Relaxed crystal structures

Bi3TaO7 (C2221), relaxed in r2SCAN:
{"group": "C222_1", "cell": {"a": 7.876, "b": 10.931, "c": 7.608}, "sites": [["Bi", "4a", 0.0475, 0, 0], ["Bi", "8c", 0.2388, 0.2553, 0.7573], ["Ta", "4a", 0.5052, 0, 0], ["O", "4b", 0, 0.1354, 0.25], ["O", "4b", 0, 0.5527, 0.25], ["O", "4b", 0, 0.863, 0.25], ["O", "8c", 0.161, 0.3701, 0.0518], ["O", "8c", 0.2027, 0.3855, 0.4612]]}

TaSb3O7 (C2221), relaxed in r2SCAN:
{"group": "C222_1", "cell": {"a": 7.505, "b": 11.403, "c": 7.626}, "sites": [["Sb", "4a", 0.0598, 0, 0], ["Sb", "8c", 0.2458, 0.2263, 0.751], ["Ta", "4a", 0.517, 0, 0], ["O", "4b", 0, 0.2074, 0.25], ["O", "4b", 0, 0.5392, 0.25], ["O", "4b", 0, 0.9105, 0.25], ["O", "8c", 0.1793, 0.3762, 0.0504], ["O", "8c", 0.2081, 0.3914, 0.4538]]}

TaSb3O7 (P21), relaxed in r2SCAN:
{"group": "P2_1", "cell": {"a": 6.922, "b": 7.529, "c": 6.743, "beta": 94.86}, "sites": [["Sb", "2a", 0.1207, 0, 0.1277], ["Sb", "2a", 0.444, 0.6391, 0.0146], ["Sb", "2a", 0.0273, 0.1668, 0.5366], ["Ta", "2a", 0.503, -0.102, 0.4969], ["O", "2a", 0.2829, 0.1855, 1.0267], ["O", "2a", 0.5553, 0.1594, 0.4429], ["O", "2a", 0.9617, 0.1881, 0.253], ["O", "2a", 0.4794, -0.0297, 0.7661], ["O", "2a", 0.7722, 0.8551, 0.4715], ["O", "2a", 0.5701, 0.358, 0.8056], ["O", "2a", 0.797, 0.4727, 0.5639]]}
